Relaxed surfaces of RhIrLi2 (P-3m1)

Miller indices refer to the conventional cell with roughly a = 2.6 Å, c = 8.7 Å. A slab's termination, or an adsorbate's site, needn't be the most stable one. Unless it was free, the lattice is the bulk crystal's, which may come from another functional.

A (0001) slab (4 Ir, 8 Li and 4 Rh atoms, net moment 1.1 μB), relaxed in r2SCAN with the first 10 atoms held:
16
Lattice="2.647 0 0 0 4.5848 0 0 0 31.7163" pbc="T T F"
Li 0 1.528 11.492
Li 1.324 3.821 11.492
Ir 0 0 13.675
Ir 1.324 2.292 13.675
Li 1.324 0.764 15.858
Li 0 3.057 15.858
Rh 0 0 18.019
Rh 1.324 2.292 18.019
Li 0 1.528 20.181
Li 1.324 3.821 20.181
Li 1.324 4.481 7.417
Rh 1.324 2.273 9.163
Rh 0 4.574 9.442
Ir 1.324 2.282 22.248
Ir 0 4.567 22.536
Li 0 2.188 24.297

A (10-12) slab (6 Ir, 12 Li and 6 Rh atoms, net moment 1.8 μB), relaxed in r2SCAN:
24
Lattice="2.647 0 0 0 9.8237 0 0 0 25.163" pbc="T T F"
Li 1.324 1.519 6.915
Li 1.324 6.138 7.473
Ir 0 3.712 7.581
Rh 1.324 8.716 7.583
Li 0 0.522 9.124
Rh 0 7.669 9.525
Ir 1.324 2.771 9.574
Li 0 5.114 9.771
Li 1.324 9.235 11.198
Ir 0 1.695 11.572
Rh 1.324 6.62 11.565
Li 1.324 4.013 11.882
Li 0 8.145 13.281
Ir 1.324 0.64 13.591
Rh 0 5.538 13.598
Li 0 2.923 13.965
Li 1.324 7.044 15.392
Rh 1.324 4.489 15.638
Ir 0 9.387 15.589
Li 1.324 1.813 16.039
Rh 0 3.442 17.58
Ir 1.324 8.447 17.582
Li 0 6.021 17.69
Li 0 0.816 18.248

A (01-12) slab (6 Ir, 12 Li and 6 Rh atoms, net moment 1.2 μB), relaxed in r2SCAN:
24
Lattice="2.647 0 0 0 9.8237 0 0 0 25.1428" pbc="T T F"
Li 1.324 2.362 6.922
Li 1.324 7.52 7.498
Rh 0 0.161 7.58
Ir 1.324 4.947 7.579
Li 0 3.29 9.12
Ir 0 5.991 9.531
Rh 1.324 1.072 9.561
Li 0 8.586 9.759
Li 1.324 4.403 11.202
Rh 0 2.136 11.563
Ir 1.324 7.059 11.553
Li 1.324 9.672 11.867
Li 0 5.501 13.276
Rh 1.324 3.213 13.58
Ir 0 8.114 13.59
Li 0 0.947 13.941
Li 1.324 6.587 15.384
Rh 0 4.278 15.582
Ir 1.324 9.182 15.611
Li 1.324 2.059 16.023
Ir 0 0.402 17.564
Rh 1.324 5.189 17.563
Li 0 7.653 17.645
Li 0 2.987 18.22

A (10-10) slab (5 Ir, 10 Li and 5 Rh atoms, net moment 1 μB), relaxed in r2SCAN with the first 6 atoms held:
20
Lattice="2.647 0 0 0 8.6882 0 0 0 25.0378" pbc="T T F"
Li 1.324 2.161 10.991
Li 0 6.527 11.755
Rh 1.324 0 12.519
Ir 1.324 4.344 12.519
Li 0 2.161 13.283
Li 1.324 6.527 14.047
Li 0 6.494 7.03
Ir 1.324 4.412 8.046
Rh 1.324 8.617 8.059
Li 0 2.164 8.237
Li 1.324 6.53 9.447
Ir 0 4.353 10.254
Rh 0 8.682 10.251
Rh 0 0.006 14.787
Ir 0 4.336 14.784
Li 1.324 2.158 15.591
Li 0 6.524 16.801
Rh 1.324 0.072 16.979
Ir 1.324 4.276 16.992
Li 0 2.194 18.008

A (01-11) slab (5 Ir, 10 Li and 5 Rh atoms, net moment 0.7 μB), relaxed in r2SCAN with the first 8 atoms held:
20
Lattice="2.647 0 0 -1.3235 8.9855 0 0 0 24.5019" pbc="T T F"
Ir 0 5.37 10.682
Li 0 7.871 11.603
Rh 0 1.17 11.791
Li 1.324 3.454 11.978
Ir 1.324 5.955 12.899
Li 1.324 8.455 13.82
Rh 1.324 1.755 14.007
Li 0 4.039 14.195
Li 0 6.65 7.001
Li 1.324 2.47 7.255
Rh 0 0.123 7.462
Ir 1.324 4.834 8.502
Li 1.323 7.3 9.331
Rh 1.324 0.598 9.596
Li 0 2.838 9.656
Ir 0 6.508 15.096
Rh 0 2.285 16.104
Li 1.323 0.056 16.459
Li 1.323 4.537 16.672
Ir 1.323 6.944 17.216

A (10-11) slab (5 Ir, 10 Li and 5 Rh atoms, net moment 1 μB), relaxed in r2SCAN with the first 8 atoms held:
20
Lattice="2.647 0 0 1.3235 8.9855 0 0 0 24.4963" pbc="T T F"
Rh 2.647 7.231 10.677
Li 2.647 4.751 11.603
Ir 1.324 2.446 11.785
Li 2.647 0.14 11.967
Rh 1.324 6.646 12.893
Li 1.324 4.167 13.82
Ir 2.647 1.861 14.002
Li 2.647 8.541 14.183
Li 2.647 5.893 6.977
Li 2.647 1.188 7.236
Ir 1.324 3.519 7.447
Rh 1.324 7.764 8.5
Li 1.323 5.329 9.33
Ir 2.647 3.017 9.595
Li 1.324 0.747 9.658
Rh 2.647 6.098 15.089
Ir 1.324 1.32 16.117
Li 2.647 3.568 16.437
Li 1.323 8.061 16.688
Rh 1.324 5.659 17.207

A (01-13) slab (6 Ir, 12 Li and 6 Rh atoms, net moment 1.5 μB), relaxed in r2SCAN with the first 8 atoms held:
24
Lattice="2.647 0 0 -1.3235 11.0806 0 0 0 24.3824" pbc="T T F"
Li 0 8.912 10.765
Ir 0 6.252 10.921
Li 0 3.592 11.078
Rh 1.324 1.423 11.82
Li 1.324 10.335 12.562
Ir 1.324 7.674 12.719
Li 1.324 5.014 12.875
Rh 0 2.846 13.618
Li 0 5.839 7.02
Li 0 0.707 7.284
Ir 0 3.393 7.42
Rh 0 9.722 8.293
Li 1.324 7.495 8.958
Ir 1.324 4.862 9.1
Li 1.324 2.086 9.243
Rh 1.324 11.06 10.044
Li 1.324 0.741 14.448
Ir 0 9.098 14.509
Li 0 6.487 14.781
Rh 1.324 4.227 15.374
Ir 1.324 10.481 16.242
Li 0 2.203 16.427
Li 1.324 7.913 16.753
Rh 0 5.484 17.135
